Relaxed structures from a DFT study of an O vacancy in a stack of monoclinic HfO2(010) between W(110) electrodes

They can include metastable forms and reference structures, such as a clean host or a free molecule. Learned potentials proposed many of the starting structures, and made any amorphous part.

A periodic cell (Hf56O111W75), relaxed in HSE06:
242
Lattice="10.59 0 0 -1.6816 10.0883 0 0.0803 -0.7164 30.0287" pbc="T T T"
W 5.814 4.923 0.026
W 0.997 8.899 0.005
W 5.613 2.282 0.121
W 8.573 5.573 0.139
W 0.83 6.191 0.085
W 3.39 6.902 0.136
W 6.179 7.578 0.063
W 3.268 4.264 0.194
W 4.17 0.495 2.203
W 6.896 1.17 2.17
W 9.608 1.848 2.173
W 1.719 2.505 2.216
W -0.723 4.525 2.216
W 7.418 6.562 2.236
W 4.958 8.584 2.211
W 7.688 9.247 2.207
W -0.201 9.917 2.202
W 4.433 3.189 2.256
W 7.157 3.869 2.258
W 1.97 5.192 2.274
W 4.728 5.878 2.3
W -0.468 7.227 2.253
W 2.25 7.906 2.265
W 8.14 0.168 4.426
W 0.252 0.846 4.447
W 8.392 2.851 4.435
W 6.203 7.571 4.449
W 3.735 9.587 4.447
W 2.963 1.508 4.453
W 5.684 2.178 4.46
W 0.506 3.518 4.474
W 3.216 4.194 4.506
W 5.938 4.874 4.464
W 8.656 5.539 4.478
W 0.766 6.23 4.484
W 3.475 6.897 4.486
W 8.906 8.237 4.452
W 1.006 8.917 4.465
W 6.905 1.171 6.646
W 4.187 0.509 6.674
W 9.637 1.819 6.669
W 4.45 3.19 6.713
W 7.185 3.855 6.715
W -0.68 4.548 6.704
W 1.978 5.187 6.725
W 4.73 5.892 6.68
W 7.453 6.547 6.686
W -0.468 7.196 6.728
W 2.266 7.897 6.701
W 4.99 8.597 6.66
W 7.673 9.229 6.663
W -0.195 9.906 6.684
W 1.727 2.52 6.759
W 8.432 2.872 8.736
W 3.429 6.909 8.768
W 6.207 7.539 8.815
W 3.766 9.625 8.831
W 0.131 0.769 8.863
W 3.028 1.518 8.95
W 3.269 4.252 8.854
W 5.965 4.888 8.886
W 0.926 8.954 8.869
W 8.116 0.154 8.956
W 5.68 2.112 8.959
W 0.734 6.251 8.956
W 8.903 8.194 8.974
W 0.562 3.523 9.094
W 8.629 5.466 9.096
O 2.323 3.072 10.272
O 0.11 1.9 10.518
O 2.659 0.151 10.619
O 4.563 4.808 10.56
O 5.701 7.409 10.784
O 3.706 9.079 10.807
O 8.064 -0.043 10.901
O 5.892 2.508 11.033
Hf 7.392 8.396 11.447
Hf 7.765 3.512 11.544
Hf 3.947 2.971 11.607
Hf 1.919 8.612 11.57
Hf 6.327 0.549 11.835
Hf 0.972 0.743 11.943
Hf -0.005 5.712 11.92
Hf 5.392 5.942 12.088
O 1.678 6.843 12.499
O 7.885 1.841 12.638
O 2.592 1.819 12.663
O 9.152 4.42 12.856
O 7.032 6.93 12.87
O 8.475 9.505 12.885
O 6.542 4.436 13.013
O 3.934 4.451 13.046
O 1.137 4.52 13.113
O 0.514 9.4 13.073
O 3.111 9.568 13.096
O 5.087 1.961 13.24
O 5.73 9.475 13.222
O -0.901 6.886 13.335
O 0.008 1.795 13.417
O 4.273 6.95 13.36
Hf 2.616 5.789 14.048
Hf 3.536 0.747 14.148
Hf 8.857 0.725 14.067
Hf 8.065 5.798 14.147
Hf 0.035 3.488 14.528
Hf -0.801 8.545 14.532
Hf 5.296 3.544 14.601
Hf 4.46 8.605 14.585
O 8.88 2.455 15.192
O 2.688 7.516 15.203
O 3.619 2.473 15.273
O 10.24 -0.22 15.62
O 2.287 -0.135 15.609
O 1.468 4.894 15.608
O 6.761 4.896 15.564
O 9.411 4.895 15.62
O 4.941 -0.127 15.698
O 7.621 -0.13 15.655
O 4.102 4.927 15.665
O 6.255 2.438 15.992
O 0.95 2.455 16.02
O 0.08 7.501 16.016
O 5.463 7.484 15.969
Hf 2.667 3.529 16.73
Hf 7.972 3.496 16.689
Hf 7.172 8.538 16.657
Hf 1.825 8.559 16.722
Hf 0.932 0.724 17.139
Hf 0.088 5.768 17.131
Hf 5.39 5.789 17.14
Hf 6.249 0.72 17.162
O 2.645 1.78 17.819
O 7.959 1.79 17.812
O 1.816 6.825 17.813
O 7.155 6.812 17.762
O 3.952 4.404 18.195
O 6.595 4.387 18.221
O 9.252 4.388 18.154
O 3.12 9.429 18.198
O 8.42 9.431 18.154
O 1.303 4.394 18.263
O 0.468 9.429 18.251
O 5.77 9.427 18.265
O 0.018 1.779 18.622
O 5.31 1.791 18.621
O -0.798 6.804 18.638
O 4.478 6.836 18.616
Hf 3.589 0.745 19.301
Hf 8.881 0.72 19.293
Hf 2.74 5.787 19.311
Hf 8.041 5.76 19.282
Hf 0.028 3.502 19.742
Hf 5.32 3.521 19.734
Hf -0.79 8.533 19.733
Hf 4.5 8.564 19.749
O 3.592 2.478 20.392
O 8.885 2.463 20.381
O 2.776 7.502 20.428
O 8.067 7.489 20.371
O 6.754 4.891 20.731
O 2.323 -0.161 20.761
O 7.605 -0.153 20.761
O 10.256 -0.162 20.84
O 1.468 4.907 20.779
O 4.958 -0.142 20.87
O 4.109 4.892 20.895
O 9.402 4.888 20.875
O 6.238 2.446 21.204
O 0.962 2.461 21.208
O 0.139 7.5 21.232
O 5.436 7.476 21.198
Hf 2.67 3.52 21.913
Hf 7.947 3.51 21.88
Hf 7.151 8.533 21.866
Hf 1.857 8.571 21.913
Hf 0.972 0.708 22.305
Hf 0.121 5.764 22.347
Hf 6.221 0.752 22.351
Hf 5.377 5.784 22.363
O 2.699 1.777 22.955
O 7.976 1.755 22.96
O 7.141 6.816 23.014
O 1.847 6.863 23.078
O 6.562 4.346 23.338
O 5.785 9.351 23.32
O 9.242 4.34 23.411
O 1.309 4.377 23.445
O 8.476 9.347 23.372
O 0.503 9.437 23.423
O 3.149 9.444 23.399
O 3.916 4.428 23.457
O 0.07 1.738 23.777
O -0.726 6.791 23.847
O 5.324 1.839 23.867
O 4.463 6.836 23.865
Hf 8.883 0.628 24.372
Hf 8.056 5.731 24.443
Hf 3.57 0.778 24.522
Hf 2.723 5.783 24.538
Hf 4.541 8.641 24.915
Hf -0.034 3.42 24.951
Hf 5.263 3.563 24.985
Hf -0.689 8.562 24.987
O 7.366 0.108 25.63
O 9.067 2.168 25.645
O 3.479 2.515 25.648
O 6.676 4.947 25.722
O 8.428 7.254 25.743
O 2.382 -0.181 25.911
O 1.316 4.915 25.931
O 4.928 -0.067 25.957
O 3.054 7.382 25.967
O 10.137 -0.387 26.11
O 9.246 4.654 26.202
O 3.951 4.921 26.239
O 5.798 7.601 26.332
O 0.848 2.399 26.52
O 0.444 7.534 26.464
O 6.14 2.642 26.597
Hf 2.459 3.569 27.095
Hf 1.951 8.84 27.154
Hf 7.502 8.089 27.336
Hf 6.423 0.723 27.399
Hf 9.937 1.233 27.408
Hf 7.472 4.037 27.366
Hf -0.154 5.882 27.412
Hf 4.509 6.553 27.514
O 8.25 -0.275 27.928
O 8.215 2.162 27.939
O 3.992 8.719 27.901
O 8.59 6.313 28.204
O 6.078 5.354 28.269
O 0.737 4.29 28.379
O 4.578 0.88 28.491
O 2.408 2.409 28.802
W 8.216 -0.581 29.948
W 3.067 0.741 29.915
W 3.771 8.731 29.892
W 0.372 0.031 30.013
W 8.43 2.24 29.961
W 0.588 2.761 29.964
W 9.012 7.486 30.006

A periodic cell (Hf56O111W75), relaxed in HSE06:
242
Lattice="10.59 0 0 -1.6816 10.0883 0 0.0803 -0.7164 30.0287" pbc="T T T"
W 5.777 4.9 0.017
W 6.16 7.563 0.04
W 5.578 2.262 0.105
W 8.542 5.539 0.146
W 0.799 6.174 0.063
W 3.351 6.88 0.113
W 3.231 4.241 0.178
W 4.132 0.471 2.184
W 6.863 1.149 2.156
W 9.576 1.824 2.159
W 1.683 2.482 2.2
W 4.396 3.166 2.243
W 7.12 3.846 2.248
W 9.836 4.498 2.213
W 7.381 6.536 2.226
W -0.501 7.201 2.235
W 2.212 7.884 2.245
W 4.922 8.562 2.192
W 7.654 9.222 2.188
W -0.237 9.893 2.177
W 1.934 5.172 2.257
W 4.693 5.859 2.28
W 8.105 0.145 4.406
W 0.217 0.822 4.433
W 2.922 1.487 4.436
W 5.646 2.155 4.44
W 8.355 2.828 4.421
W 5.901 4.853 4.446
W 6.165 7.553 4.434
W 8.87 8.216 4.436
W 0.967 8.896 4.449
W 3.698 9.567 4.427
W 0.468 3.496 4.458
W 3.179 4.173 4.489
W 8.618 5.521 4.466
W 0.726 6.206 4.47
W 3.437 6.876 4.465
W 6.863 1.154 6.626
W 4.959 8.575 6.637
W 4.15 0.486 6.656
W 9.599 1.802 6.652
W 1.689 2.499 6.746
W 4.405 3.173 6.689
W 7.147 3.842 6.687
W -0.716 4.528 6.694
W 1.935 5.164 6.706
W 4.694 5.872 6.657
W 7.414 6.53 6.679
W -0.509 7.179 6.715
W 2.22 7.879 6.671
W 7.632 9.207 6.655
W -0.236 9.885 6.677
W 8.385 2.866 8.713
W 3.396 6.888 8.716
W 3.237 4.232 8.844
W 6.137 7.526 8.839
W 3.709 9.578 8.797
W 8.073 0.159 8.926
W 0.08 0.754 8.856
W 2.984 1.501 8.917
W 5.665 2.128 8.898
W 5.921 4.876 8.864
W 0.688 6.226 8.949
W 0.897 8.932 8.869
W 8.848 8.188 8.963
W 0.52 3.501 9.092
W 8.591 5.464 9.079
O 2.312 3.043 10.268
O 0.095 1.884 10.528
O 2.627 0.144 10.607
O 4.537 4.785 10.561
O 5.612 7.488 10.825
O 3.639 9.39 10.813
O 7.991 0.019 10.883
O 5.877 2.401 11.008
Hf 7.334 8.461 11.441
Hf 7.779 3.499 11.532
Hf 3.956 2.957 11.584
Hf 1.933 8.651 11.567
Hf 0.983 0.749 11.937
Hf 0.044 5.729 11.915
Hf 6.341 0.565 12.018
Hf 5.412 5.934 12.051
O 1.74 6.857 12.495
O 2.632 1.801 12.663
O 7.916 1.861 12.695
O 9.175 4.431 12.819
O 7.076 6.915 12.811
O 8.491 9.518 12.876
O 3.959 4.435 13.045
O 6.558 4.422 12.989
O 1.168 4.53 13.113
O 0.541 9.397 13.071
O 3.144 9.527 13.166
O 5.123 1.946 13.27
O -0.857 6.884 13.343
O 5.791 9.454 13.263
O 0.05 1.802 13.435
O 4.334 6.928 13.389
Hf 2.655 5.79 14.047
Hf 8.914 0.732 14.105
Hf 8.09 5.802 14.119
Hf 3.558 0.746 14.173
Hf 0.071 3.502 14.539
Hf -0.773 8.541 14.532
Hf 5.322 3.558 14.604
Hf 4.488 8.578 14.627
O 8.93 2.458 15.22
O 2.728 7.503 15.23
O 3.647 2.476 15.282
O 10.273 -0.216 15.627
O 2.314 -0.132 15.615
O 1.497 4.899 15.609
O 6.789 4.904 15.551
O 9.437 4.906 15.61
O 4.969 -0.13 15.725
O 7.651 -0.125 15.677
O 4.132 4.927 15.676
O 6.285 2.446 15.993
O 0.985 2.463 16.024
O 0.108 7.508 16.019
O 5.498 7.482 15.997
Hf 2.695 3.538 16.739
Hf 7.998 3.507 16.692
Hf 7.202 8.544 16.675
Hf 1.852 8.564 16.739
Hf 0.112 5.775 17.134
Hf 0.96 0.735 17.151
Hf 6.276 0.731 17.175
Hf 5.417 5.788 17.157
O 2.67 1.788 17.827
O 7.982 1.804 17.823
O 1.836 6.833 17.826
O 7.184 6.816 17.773
O 3.976 4.412 18.206
O 6.621 4.393 18.227
O 9.277 4.399 18.152
O 3.145 9.436 18.215
O 8.446 9.441 18.161
O 1.328 4.401 18.266
O 0.493 9.437 18.256
O 5.798 9.435 18.275
O 0.04 1.79 18.625
O 5.333 1.803 18.628
O -0.775 6.815 18.638
O 4.502 6.844 18.623
Hf 8.904 0.731 19.304
Hf 3.615 0.755 19.313
Hf 2.764 5.798 19.323
Hf 8.07 5.766 19.293
Hf 0.053 3.513 19.748
Hf 5.342 3.531 19.745
Hf -0.766 8.541 19.74
Hf 4.526 8.573 19.761
O 3.617 2.489 20.401
O 8.909 2.474 20.388
O 2.804 7.51 20.442
O 8.096 7.493 20.384
O 6.778 4.902 20.74
O 2.346 -0.151 20.766
O 10.279 -0.153 20.841
O 7.628 -0.143 20.767
O 1.488 4.921 20.784
O 4.981 -0.13 20.877
O 4.132 4.903 20.901
O 9.426 4.9 20.873
O 0.987 2.469 21.204
O 6.259 2.459 21.209
O 0.163 7.511 21.233
O 5.467 7.48 21.201
Hf 2.69 3.535 21.919
Hf 7.966 3.523 21.886
Hf 7.173 8.54 21.874
Hf 1.878 8.584 21.923
Hf 0.992 0.716 22.307
Hf 6.235 0.77 22.362
Hf 0.135 5.783 22.356
Hf 5.4 5.795 22.378
O 2.711 1.794 22.959
O 7.988 1.77 22.964
O 7.152 6.84 23.052
O 1.851 6.881 23.09
O 5.801 9.363 23.317
O 1.324 4.391 23.443
O 6.588 4.362 23.353
O 9.259 4.363 23.405
O 8.495 9.352 23.374
O 0.522 9.452 23.431
O 3.165 9.464 23.402
O 3.933 4.447 23.46
O 0.076 1.747 23.76
O -0.733 6.821 23.844
O 5.334 1.864 23.87
O 4.469 6.856 23.854
Hf 8.897 0.629 24.366
Hf 3.582 0.806 24.528
Hf 8.085 5.739 24.464
Hf 2.739 5.801 24.544
Hf -0.016 3.424 24.942
Hf 4.554 8.657 24.914
Hf 5.275 3.585 25.003
Hf -0.658 8.584 25.009
O 7.373 0.128 25.625
O 9.089 2.161 25.638
O 3.484 2.543 25.656
O 6.685 4.983 25.738
O 2.389 -0.142 25.918
O 4.943 -0.042 25.949
O 1.318 4.937 25.927
O 8.56 7.195 25.875
O 3.087 7.404 25.962
O 10.134 -0.397 26.097
O 9.261 4.633 26.15
O 3.953 4.941 26.235
O 5.831 7.606 26.312
O 0.517 7.56 26.428
O 0.856 2.408 26.511
O 6.149 2.667 26.601
Hf 2.448 3.597 27.101
Hf 1.975 8.879 27.159
Hf 6.426 0.749 27.39
Hf 9.937 1.245 27.387
Hf 7.497 4.082 27.38
Hf -0.187 5.93 27.353
Hf 7.503 8.093 27.362
Hf 4.518 6.577 27.502
O 8.254 -0.268 27.917
O 8.222 2.181 27.927
O 4.007 8.733 27.894
O 8.545 6.039 28.242
O 6.03 5.318 28.279
O 0.66 4.317 28.355
O 4.545 0.864 28.462
O 2.362 2.402 28.785
W 8.19 -0.594 29.946
W 3.037 0.725 29.894
W 3.744 8.708 29.887
W 0.351 -0.003 29.989
W 8.398 2.212 29.951
W 0.557 2.734 29.958
W 8.977 7.446 29.982
W 1.048 8.166 29.997

A periodic cell (Hf56O111W75), relaxed in HSE06:
242
Lattice="10.59 0 0 -1.6816 10.0883 0 0.0803 -0.7164 30.0287" pbc="T T T"
W 5.821 4.924 0.024
W 1.009 8.902 -0.003
W 5.616 2.281 0.119
W 8.582 5.574 0.138
W 0.835 6.192 0.084
W 3.396 6.904 0.129
W 6.184 7.581 0.056
W 3.275 4.263 0.192
W 4.18 0.494 2.203
W 6.904 1.17 2.169
W 9.617 1.849 2.172
W 1.728 2.505 2.213
W -0.713 4.525 2.216
W 7.428 6.561 2.237
W 4.968 8.584 2.21
W 7.697 9.247 2.201
W -0.191 9.916 2.197
W 4.443 3.191 2.259
W 7.165 3.868 2.257
W 1.978 5.193 2.275
W 4.738 5.879 2.298
W -0.459 7.228 2.252
W 2.26 7.905 2.263
W 8.153 0.165 4.427
W 0.266 0.845 4.441
W 8.404 2.85 4.431
W 6.215 7.57 4.447
W 3.746 9.583 4.447
W 2.975 1.506 4.452
W 5.695 2.174 4.461
W 0.518 3.518 4.474
W 3.229 4.193 4.506
W 5.95 4.873 4.467
W 8.669 5.538 4.476
W 0.78 6.231 4.487
W 3.487 6.895 4.488
W 8.92 8.236 4.451
W 1.02 8.916 4.465
W 6.92 1.165 6.644
W 4.202 0.504 6.68
W 9.652 1.818 6.662
W 4.464 3.185 6.715
W 7.196 3.852 6.71
W -0.663 4.55 6.702
W 1.995 5.189 6.734
W 4.743 5.889 6.68
W 7.465 6.544 6.686
W -0.455 7.2 6.728
W 2.28 7.893 6.709
W 5.003 8.591 6.665
W 7.687 9.225 6.659
W -0.181 9.907 6.684
W 1.747 2.524 6.752
W 8.453 2.856 8.726
W 0.15 0.793 8.837
W 3.446 6.912 8.795
W 6.226 7.52 8.803
W 3.798 9.608 8.83
W 3.039 1.505 8.941
W 3.302 4.249 8.859
W 5.98 4.871 8.876
W 0.938 8.959 8.873
W 8.152 0.139 8.962
W 5.712 2.091 8.974
W 0.762 6.239 8.984
W 8.93 8.199 8.971
W 0.574 3.519 9.105
W 8.655 5.476 9.102
O 2.341 3.069 10.268
O 0.137 1.935 10.547
O 4.608 4.771 10.596
O 2.72 0.128 10.657
O 5.783 7.329 10.809
O 3.781 8.922 10.788
O 8.136 -0.139 10.923
O 5.897 2.447 11.041
Hf 7.76 3.42 11.375
Hf 7.456 8.297 11.452
Hf 1.967 8.541 11.481
Hf 3.957 2.947 11.58
Hf 6.382 0.473 11.753
Hf 0.992 0.717 11.859
Hf -0.004 5.7 11.859
Hf 5.396 5.918 12.115
O 7.879 1.78 12.62
O 1.579 6.862 12.571
O 2.577 1.817 12.651
O 9.184 4.281 12.786
O 8.532 9.44 12.875
O 6.557 4.357 12.975
O 7.009 6.905 13.045
O 3.928 4.441 13.061
O 1.128 4.496 13.093
O 0.575 9.391 13.071
O 3.139 9.572 13.058
O 5.756 9.407 13.233
O 5.069 1.966 13.257
O 4.214 6.947 13.33
O 0.024 1.703 13.448
O -1.014 6.815 13.425
Hf 8.833 0.692 14.021
Hf 8.051 5.483 13.966
Hf 2.583 5.777 14.027
Hf 3.549 0.753 14.1
Hf -0.689 8.575 14.391
Hf 0.048 3.429 14.49
Hf 4.421 8.608 14.549
Hf 5.254 3.527 14.586
O 8.868 2.422 15.183
O 2.66 7.507 15.211
O 3.595 2.46 15.286
O 6.759 4.874 15.515
O 8.438 9.501 15.541
O 2.237 -0.139 15.582
O 1.449 4.861 15.601
O 9.38 4.881 15.569
O 4.892 -0.131 15.688
O 7.539 -0.073 15.666
O 4.088 4.928 15.671
O 5.507 7.489 15.912
O 0.929 2.417 16.02
O 6.217 2.462 16.018
O 0.002 7.481 15.979
Hf 2.655 3.53 16.733
Hf 7.968 3.48 16.683
Hf 1.792 8.56 16.715
Hf 6.986 8.67 16.84
Hf 6.177 0.759 17.144
Hf 0.077 5.762 17.105
Hf 5.388 5.789 17.103
Hf 0.934 0.723 17.161
O 7.209 6.823 17.654
O 2.614 1.766 17.824
O 7.937 1.786 17.816
O 1.796 6.827 17.793
O 9.247 4.397 18.124
O 3.944 4.414 18.187
O 6.591 4.422 18.201
O 0.441 9.422 18.245
O 3.092 9.446 18.186
O 8.389 9.5 18.165
O 1.301 4.401 18.255
O 5.74 9.44 18.262
O 0.02 1.809 18.627
O 5.286 1.815 18.626
O -0.798 6.811 18.627
O 4.491 6.86 18.581
Hf 3.579 0.757 19.327
Hf 8.881 0.786 19.344
Hf 2.736 5.795 19.302
Hf 8.044 5.772 19.271
Hf 5.313 3.546 19.742
Hf -0.798 8.533 19.747
Hf 0.04 3.537 19.752
Hf 4.468 8.565 19.777
O 8.03 7.52 20.326
O 3.585 2.5 20.39
O 8.888 2.508 20.387
O 2.763 7.516 20.414
O 7.591 -0.137 20.744
O 6.752 4.912 20.715
O 2.312 -0.15 20.757
O 10.248 -0.142 20.839
O 1.466 4.928 20.766
O 4.945 -0.127 20.869
O 4.105 4.917 20.884
O 9.394 4.927 20.852
O 0.956 2.483 21.206
O 6.234 2.466 21.197
O 0.122 7.517 21.233
O 5.419 7.493 21.198
Hf 2.666 3.542 21.93
Hf 7.934 3.546 21.9
Hf 1.846 8.591 21.937
Hf 7.142 8.555 21.878
Hf 0.966 0.727 22.319
Hf 6.215 0.78 22.37
Hf 0.115 5.782 22.363
Hf 5.37 5.803 22.377
O 2.698 1.794 22.95
O 7.973 1.778 22.952
O 7.145 6.833 23.004
O 1.846 6.877 23.069
O 6.56 4.368 23.333
O 5.784 9.373 23.31
O 1.308 4.395 23.437
O 9.243 4.373 23.395
O 3.916 4.453 23.449
O 8.473 9.369 23.357
O 0.502 9.454 23.422
O 3.146 9.466 23.393
O 0.07 1.762 23.772
O -0.725 6.822 23.844
O 5.322 1.867 23.863
O 4.463 6.862 23.857
Hf 8.888 0.649 24.386
Hf 3.572 0.804 24.538
Hf 8.067 5.757 24.461
Hf 2.729 5.806 24.554
Hf 4.546 8.658 24.936
Hf -0.027 3.437 24.972
Hf 5.266 3.585 25.01
Hf -0.68 8.587 25.012
O 7.363 0.136 25.623
O 9.068 2.195 25.639
O 3.483 2.54 25.65
O 6.686 4.969 25.722
O 8.449 7.271 25.762
O 2.383 -0.153 25.915
O 1.325 4.937 25.928
O 4.93 -0.043 25.951
O 3.062 7.405 25.96
O 10.134 -0.362 26.087
O 9.259 4.682 26.179
O 3.957 4.942 26.227
O 5.808 7.619 26.318
O 0.853 2.417 26.519
O 0.46 7.559 26.459
O 6.148 2.664 26.595
Hf 2.46 3.595 27.115
Hf 1.962 8.872 27.175
Hf 6.43 0.745 27.415
Hf 9.94 1.239 27.429
Hf 7.492 4.06 27.378
Hf -0.147 5.913 27.425
Hf 7.504 8.097 27.358
Hf 4.521 6.574 27.526
O 8.256 -0.266 27.92
O 8.217 2.173 27.934
O 4.003 8.737 27.892
O 8.578 6.263 28.202
O 6.07 5.345 28.265
O 0.739 4.302 28.367
O 4.571 0.884 28.473
O 2.41 2.411 28.8
W 3.076 0.743 29.918
W 3.777 8.731 29.895
W 8.221 -0.573 29.954
W 0.379 0.032 29.998
W 8.435 2.239 29.962
W 0.592 2.763 29.965
W 9.017 7.486 30.003

A periodic cell (Hf56O111W75, net moment 1 μB), relaxed in HSE06:
242
Lattice="10.59 0 0 -1.6816 10.0883 0 0.0803 -0.7164 30.0287" pbc="T T T"
W 5.817 4.93 0.026
W 1.002 8.906 0.003
W 5.614 2.288 0.121
W 8.576 5.579 0.141
W 0.831 6.198 0.085
W 3.392 6.91 0.134
W 6.178 7.585 0.062
W 3.271 4.27 0.194
W 4.173 0.502 2.205
W 6.898 1.178 2.171
W 9.61 1.856 2.174
W 1.721 2.513 2.216
W -0.721 4.533 2.216
W 7.42 6.569 2.238
W 4.96 8.592 2.212
W 7.69 9.255 2.206
W -0.199 9.924 2.202
W 4.436 3.198 2.259
W 7.158 3.876 2.26
W 1.972 5.2 2.276
W 4.73 5.887 2.301
W -0.466 7.236 2.254
W 2.252 7.913 2.265
W 8.143 0.176 4.429
W 0.256 0.853 4.446
W 8.395 2.86 4.435
W 3.737 9.593 4.449
W 2.966 1.515 4.454
W 5.687 2.185 4.463
W 0.509 3.526 4.476
W 3.22 4.202 4.509
W 5.941 4.881 4.468
W 8.659 5.547 4.479
W 0.77 6.238 4.486
W 3.478 6.904 4.489
W 6.206 7.579 4.45
W 8.91 8.244 4.453
W 1.01 8.925 4.466
W 6.909 1.177 6.648
W 4.191 0.516 6.679
W 9.642 1.826 6.668
W 4.454 3.195 6.717
W 7.187 3.863 6.716
W -0.675 4.557 6.705
W 1.983 5.196 6.731
W 4.732 5.899 6.681
W 7.455 6.555 6.688
W -0.466 7.206 6.73
W 2.271 7.903 6.706
W 4.993 8.604 6.664
W 7.676 9.236 6.663
W -0.191 9.915 6.685
W 1.734 2.53 6.758
W 8.441 2.872 8.733
W 3.434 6.919 8.782
W 6.211 7.54 8.809
W 3.778 9.627 8.837
W 0.138 0.787 8.855
W 3.281 4.259 8.858
W 5.968 4.889 8.884
W 0.93 8.964 8.871
W 8.129 0.156 8.963
W 3.031 1.518 8.95
W 5.693 2.11 8.973
W 0.745 6.254 8.968
W 8.913 8.206 8.973
W 0.565 3.53 9.101
W 8.637 5.48 9.107
O 2.328 3.078 10.273
O 0.125 1.914 10.534
O 2.679 0.141 10.642
O 4.575 4.801 10.578
O 5.739 7.379 10.797
O 3.742 9.007 10.802
O 8.097 -0.076 10.916
O 5.898 2.504 11.042
Hf 7.417 8.357 11.448
Hf 7.768 3.478 11.458
Hf 1.941 8.579 11.523
Hf 3.948 2.962 11.591
Hf 6.344 0.527 11.796
Hf 0.976 0.727 11.911
Hf 0.001 5.703 11.891
Hf 5.401 5.932 12.098
O 1.645 6.844 12.525
O 7.878 1.823 12.633
O 2.583 1.813 12.658
O 9.169 4.36 12.833
O 8.49 9.471 12.903
O 6.568 4.418 13.01
O 7.019 6.938 12.952
O 3.942 4.443 13.055
O 1.139 4.503 13.102
O 0.529 9.383 13.079
O 3.117 9.567 13.077
O 5.082 1.958 13.242
O 5.733 9.453 13.227
O 4.25 6.944 13.348
O 0.01 1.757 13.428
O -0.941 6.852 13.353
Hf 8.839 0.721 14.044
Hf 2.605 5.779 14.036
Hf 3.541 0.745 14.123
Hf 8.061 5.649 14.052
Hf 0.043 3.463 14.513
Hf -0.758 8.563 14.469
Hf 5.283 3.533 14.593
Hf 4.441 8.603 14.565
O 8.876 2.442 15.192
O 2.671 7.507 15.203
O 3.614 2.462 15.275
O 6.764 4.882 15.547
O 10.202 -0.341 15.615
O 2.267 -0.147 15.59
O 1.462 4.875 15.604
O 9.402 4.888 15.6
O 4.919 -0.134 15.693
O 7.585 -0.105 15.656
O 4.101 4.921 15.666
O 5.478 7.486 15.946
O 0.944 2.432 16.016
O 6.24 2.442 16.003
O 0.035 7.489 16.001
Hf 2.664 3.52 16.729
Hf 7.972 3.486 16.69
Hf 1.81 8.553 16.716
Hf 7.079 8.615 16.762
Hf 0.927 0.713 17.14
Hf 0.085 5.759 17.12
Hf 5.392 5.785 17.122
Hf 6.217 0.733 17.15
O 7.174 6.814 17.726
O 2.636 1.764 17.813
O 7.95 1.778 17.815
O 1.808 6.821 17.802
O 9.253 4.386 18.143
O 3.951 4.401 18.19
O 6.595 4.395 18.213
O 0.456 9.42 18.244
O 3.113 9.43 18.191
O 5.774 9.406 18.24
O 8.41 9.453 18.175
O 1.305 4.39 18.258
O 0.022 1.787 18.62
O 5.303 1.793 18.623
O -0.797 6.802 18.633
O 4.482 6.838 18.599
Hf 3.584 0.745 19.308
Hf 8.887 0.748 19.32
Hf 2.741 5.783 19.305
Hf 8.044 5.761 19.279
Hf 0.037 3.513 19.746
Hf 5.319 3.526 19.737
Hf -0.79 8.527 19.741
Hf 4.486 8.554 19.758
O 3.59 2.482 20.388
O 8.891 2.477 20.384
O 2.774 7.502 20.42
O 8.056 7.496 20.357
O 7.598 -0.154 20.74
O 6.755 4.894 20.724
O 2.32 -0.162 20.756
O 10.254 -0.158 20.843
O 1.47 4.91 20.772
O 4.954 -0.143 20.868
O 4.109 4.896 20.889
O 9.401 4.898 20.866
O 6.239 2.449 21.199
O 0.962 2.464 21.206
O 0.136 7.5 21.232
O 5.43 7.478 21.195
Hf 2.671 3.523 21.919
Hf 7.943 3.521 21.89
Hf 7.148 8.537 21.871
Hf 1.854 8.574 21.923
Hf 0.971 0.711 22.313
Hf 6.218 0.759 22.358
Hf 0.12 5.766 22.355
Hf 5.375 5.787 22.369
O 2.702 1.778 22.951
O 7.977 1.758 22.953
O 7.144 6.818 23.007
O 1.85 6.863 23.072
O 6.563 4.35 23.334
O 5.784 9.357 23.312
O 9.244 4.349 23.404
O 1.311 4.379 23.441
O 0.504 9.439 23.421
O 3.148 9.449 23.396
O 8.476 9.351 23.366
O 3.918 4.434 23.452
O 0.073 1.743 23.775
O -0.723 6.798 23.847
O 5.325 1.847 23.863
O 4.465 6.842 23.861
Hf 8.887 0.633 24.379
Hf 3.572 0.784 24.529
Hf 8.062 5.738 24.451
Hf 2.727 5.788 24.545
Hf 4.543 8.644 24.924
Hf -0.031 3.424 24.962
Hf 5.264 3.568 24.996
Hf -0.686 8.569 24.997
O 7.365 0.116 25.625
O 9.067 2.178 25.64
O 3.481 2.522 25.647
O 6.679 4.953 25.72
O 8.43 7.263 25.743
O 2.383 -0.172 25.911
O 1.32 4.922 25.928
O 4.929 -0.06 25.954
O 3.056 7.389 25.963
O 10.137 -0.377 26.1
O 9.25 4.665 26.193
O 3.954 4.927 26.233
O 5.799 7.607 26.326
O 0.849 2.404 26.521
O 0.447 7.543 26.463
O 6.142 2.648 26.595
Hf 2.459 3.578 27.103
Hf 1.954 8.85 27.163
Hf 7.502 8.093 27.343
Hf 6.426 0.729 27.407
Hf 9.938 1.233 27.422
Hf 7.477 4.043 27.371
Hf -0.153 5.894 27.419
Hf 4.513 6.56 27.521
O 8.252 -0.271 27.924
O 8.217 2.167 27.937
O 3.995 8.727 27.897
O 8.587 6.308 28.199
O 6.078 5.354 28.266
O 0.74 4.297 28.374
O 4.576 0.885 28.485
O 2.408 2.414 28.804
W 3.071 0.747 29.919
W 3.772 8.737 29.894
W 8.217 -0.572 29.952
W 0.374 0.038 30.008
W 8.431 2.245 29.963
W 0.589 2.769 29.965
W 9.013 7.493 30.004
